Relaxed structures: HgIn4As4Se

In HgIn4As4Se, every As atom was replaced by P, Sb or Bi. Each began in the structure of HgIn4As4Se, and the atoms and the lattice relaxed within its symmetry.

HgIn4As4Se (R3m), relaxed in GAM (VASP):
{"group": "R3m", "cell": {"a": 4.458, "c": 54.659}, "sites": [["As", "3a", 0, 0, 0.1524], ["As", "3a", 0, 0, 0.552], ["As", "3a", 0, 0, 0.7528], ["As", "3a", 0, 0, 0.9512], ["Hg", "3a", 0, 0, 0.9998], ["In", "3a", 0, 0, 0.2023], ["In", "3a", 0, 0, 0.4034], ["In", "3a", 0, 0, 0.6019], ["In", "3a", 0, 0, 0.8027], ["Se", "3a", 0, 0, 0.3545]]}

HgIn4As4Se (R3m), relaxed in HISS (our DFT code):
{"group": "R3m", "cell": {"a": 4.292, "c": 52.776}, "sites": [["As", "3a", 0, 0, 0.1524], ["As", "3a", 0, 0, 0.5521], ["As", "3a", 0, 0, 0.7527], ["As", "3a", 0, 0, 0.9515], ["Hg", "3a", 0, 0, 0.9999], ["In", "3a", 0, 0, 0.2023], ["In", "3a", 0, 0, 0.4033], ["In", "3a", 0, 0, 0.6021], ["In", "3a", 0, 0, 0.8026], ["Se", "3a", 0, 0, 0.3541]]}

HgIn4P4Se (R3m), relaxed in GAM (VASP):
{"group": "R3m", "cell": {"a": 4.244, "c": 52.607}, "sites": [["Hg", "3a", 0, 0, 0.003], ["In", "3a", 0, 0, 0.1962], ["In", "3a", 0, 0, 0.3994], ["In", "3a", 0, 0, 0.5943], ["In", "3a", 0, 0, 0.7978], ["P", "3a", 0, 0, 0.0505], ["P", "3a", 0, 0, 0.2454], ["P", "3a", 0, 0, 0.4486], ["P", "3a", 0, 0, 0.8469], ["Se", "3a", 0, 0, 0.6448]]}

HgIn4P4Se (R3m), relaxed in HSE06 (our DFT code):
{"group": "R3m", "cell": {"a": 4.195, "c": 51.849}, "sites": [["Hg", "3a", 0, 0, 0.998], ["In", "3a", 0, 0, 0.2023], ["In", "3a", 0, 0, 0.4048], ["In", "3a", 0, 0, 0.6012], ["In", "3a", 0, 0, 0.8034], ["P", "3a", 0, 0, 0.1528], ["P", "3a", 0, 0, 0.5517], ["P", "3a", 0, 0, 0.7539], ["P", "3a", 0, 0, 0.9504], ["Se", "3a", 0, 0, 0.3545]]}

HgIn4P4Se (R3m), relaxed in HISS (our DFT code):
{"group": "R3m", "cell": {"a": 4.165, "c": 51.525}, "sites": [["Hg", "3a", 0, 0, 0.998], ["In", "3a", 0, 0, 0.2023], ["In", "3a", 0, 0, 0.4048], ["In", "3a", 0, 0, 0.6012], ["In", "3a", 0, 0, 0.8034], ["P", "3a", 0, 0, 0.1528], ["P", "3a", 0, 0, 0.5517], ["P", "3a", 0, 0, 0.7539], ["P", "3a", 0, 0, 0.9504], ["Se", "3a", 0, 0, 0.3546]]}

HgIn4Sb4Se (R3m), relaxed in GAM (VASP):
{"group": "R3m", "cell": {"a": 4.755, "c": 57.561}, "sites": [["Hg", "3a", 0, 0, 0.997], ["In", "3a", 0, 0, 0.1989], ["In", "3a", 0, 0, 0.3963], ["In", "3a", 0, 0, 0.5996], ["In", "3a", 0, 0, 0.7976], ["Sb", "3a", 0, 0, 0.0464], ["Sb", "3a", 0, 0, 0.2496], ["Sb", "3a", 0, 0, 0.4472], ["Sb", "3a", 0, 0, 0.8484], ["Se", "3a", 0, 0, 0.646]]}

HgIn4Sb4Se (R3m), relaxed in HSE06 (our DFT code):
{"group": "R3m", "cell": {"a": 4.603, "c": 55.721}, "sites": [["Hg", "3a", 0, 0, 0.0031], ["In", "3a", 0, 0, 0.2025], ["In", "3a", 0, 0, 0.4003], ["In", "3a", 0, 0, 0.6038], ["In", "3a", 0, 0, 0.8012], ["Sb", "3a", 0, 0, 0.1516], ["Sb", "3a", 0, 0, 0.5529], ["Sb", "3a", 0, 0, 0.7504], ["Sb", "3a", 0, 0, 0.9538], ["Se", "3a", 0, 0, 0.3533]]}

HgIn4Sb4Se (R3m), relaxed in HISS (our DFT code):
{"group": "R3m", "cell": {"a": 4.566, "c": 55.43}, "sites": [["Hg", "3a", 0, 0, 0.0031], ["In", "3a", 0, 0, 0.2025], ["In", "3a", 0, 0, 0.4003], ["In", "3a", 0, 0, 0.6038], ["In", "3a", 0, 0, 0.8012], ["Sb", "3a", 0, 0, 0.1517], ["Sb", "3a", 0, 0, 0.5529], ["Sb", "3a", 0, 0, 0.7504], ["Sb", "3a", 0, 0, 0.9539], ["Se", "3a", 0, 0, 0.3534]]}

HgIn4Bi4Se (R3m), relaxed in PBEsol (our DFT code):
{"group": "R3m", "cell": {"a": 4.701, "c": 56.749}, "sites": [["Bi", "3a", 0, 0, 0.1513], ["Bi", "3a", 0, 0, 0.5535], ["Bi", "3a", 0, 0, 0.7492], ["Bi", "3a", 0, 0, 0.9554], ["Hg", "3a", 0, 0, 0.0054], ["In", "3a", 0, 0, 0.2025], ["In", "3a", 0, 0, 0.3985], ["In", "3a", 0, 0, 0.6048], ["In", "3a", 0, 0, 0.8002], ["Se", "3a", 0, 0, 0.3523]]}

HgIn4Bi4Se (R3m), relaxed in GAM (VASP):
{"group": "R3m", "cell": {"a": 4.952, "c": 59.293}, "sites": [["Bi", "3a", 0, 0, 0.0453], ["Bi", "3a", 0, 0, 0.2508], ["Bi", "3a", 0, 0, 0.4468], ["Bi", "3a", 0, 0, 0.8488], ["Hg", "3a", 0, 0, 0.9952], ["In", "3a", 0, 0, 0.1996], ["In", "3a", 0, 0, 0.3953], ["In", "3a", 0, 0, 0.6015], ["In", "3a", 0, 0, 0.7973], ["Se", "3a", 0, 0, 0.6465]]}

HgIn4Bi4Se (R3m), relaxed in HSE06 (our DFT code):
{"group": "R3m", "cell": {"a": 4.724, "c": 57.11}, "sites": [["Bi", "3a", 0, 0, 0.1514], ["Bi", "3a", 0, 0, 0.5533], ["Bi", "3a", 0, 0, 0.7495], ["Bi", "3a", 0, 0, 0.9549], ["Hg", "3a", 0, 0, 0.0047], ["In", "3a", 0, 0, 0.2025], ["In", "3a", 0, 0, 0.3989], ["In", "3a", 0, 0, 0.6045], ["In", "3a", 0, 0, 0.8004], ["Se", "3a", 0, 0, 0.353]]}

HgIn4Bi4Se (R3m), relaxed in HISS (our DFT code):
{"group": "R3m", "cell": {"a": 4.685, "c": 56.685}, "sites": [["Bi", "3a", 0, 0, 0.1513], ["Bi", "3a", 0, 0, 0.5533], ["Bi", "3a", 0, 0, 0.7495], ["Bi", "3a", 0, 0, 0.9548], ["Hg", "3a", 0, 0, 0.0046], ["In", "3a", 0, 0, 0.2024], ["In", "3a", 0, 0, 0.3991], ["In", "3a", 0, 0, 0.6044], ["In", "3a", 0, 0, 0.8005], ["Se", "3a", 0, 0, 0.3532]]}

HgIn4Sb4Se (R3m), held on the lattice of HgIn4As4Se, relaxed in r2SCAN (our DFT code):
{"group": "R3m", "cell": {"a": 4.327, "c": 53.139}, "sites": [["Hg", "3a", 0, 0, 0.0039], ["In", "3a", 0, 0, 0.2023], ["In", "3a", 0, 0, 0.3998], ["In", "3a", 0, 0, 0.6038], ["In", "3a", 0, 0, 0.8008], ["Sb", "3a", 0, 0, 0.1518], ["Sb", "3a", 0, 0, 0.5533], ["Sb", "3a", 0, 0, 0.7503], ["Sb", "3a", 0, 0, 0.9545], ["Se", "3a", 0, 0, 0.3526]]}

HgIn4Sb4Se (R3m), held on the lattice of HgIn4As4Se, relaxed in PBEsol (our DFT code):
{"group": "R3m", "cell": {"a": 4.31, "c": 52.832}, "sites": [["Hg", "3a", 0, 0, 0.0045], ["In", "3a", 0, 0, 0.2023], ["In", "3a", 0, 0, 0.3995], ["In", "3a", 0, 0, 0.6039], ["In", "3a", 0, 0, 0.8007], ["Sb", "3a", 0, 0, 0.1518], ["Sb", "3a", 0, 0, 0.5533], ["Sb", "3a", 0, 0, 0.7502], ["Sb", "3a", 0, 0, 0.9548], ["Se", "3a", 0, 0, 0.3521]]}

HgIn4Sb4Se (R3m), held on the lattice of HgIn4As4Se, relaxed in GAM (VASP):
{"group": "R3m", "cell": {"a": 4.458, "c": 54.66}, "sites": [["Hg", "3a", 0, 0, 0.9966], ["In", "3a", 0, 0, 0.199], ["In", "3a", 0, 0, 0.3964], ["In", "3a", 0, 0, 0.5999], ["In", "3a", 0, 0, 0.7977], ["Sb", "3a", 0, 0, 0.046], ["Sb", "3a", 0, 0, 0.2495], ["Sb", "3a", 0, 0, 0.447], ["Sb", "3a", 0, 0, 0.8482], ["Se", "3a", 0, 0, 0.6468]]}

HgIn4Sb4Se (R3m), held on the lattice of HgIn4As4Se, relaxed in HSE06 (our DFT code):
{"group": "R3m", "cell": {"a": 4.325, "c": 53.089}, "sites": [["Hg", "3a", 0, 0, 0.9961], ["In", "3a", 0, 0, 0.1991], ["In", "3a", 0, 0, 0.3963], ["In", "3a", 0, 0, 0.6002], ["In", "3a", 0, 0, 0.7977], ["Sb", "3a", 0, 0, 0.0456], ["Sb", "3a", 0, 0, 0.2496], ["Sb", "3a", 0, 0, 0.4468], ["Sb", "3a", 0, 0, 0.8482], ["Se", "3a", 0, 0, 0.6474]]}

HgIn4Sb4Se (R3m), held on the lattice of HgIn4As4Se, relaxed in HISS (our DFT code):
{"group": "R3m", "cell": {"a": 4.292, "c": 52.776}, "sites": [["Hg", "3a", 0, 0, 0.9961], ["In", "3a", 0, 0, 0.1992], ["In", "3a", 0, 0, 0.3964], ["In", "3a", 0, 0, 0.6001], ["In", "3a", 0, 0, 0.7978], ["Sb", "3a", 0, 0, 0.0456], ["Sb", "3a", 0, 0, 0.2496], ["Sb", "3a", 0, 0, 0.4468], ["Sb", "3a", 0, 0, 0.8482], ["Se", "3a", 0, 0, 0.6473]]}
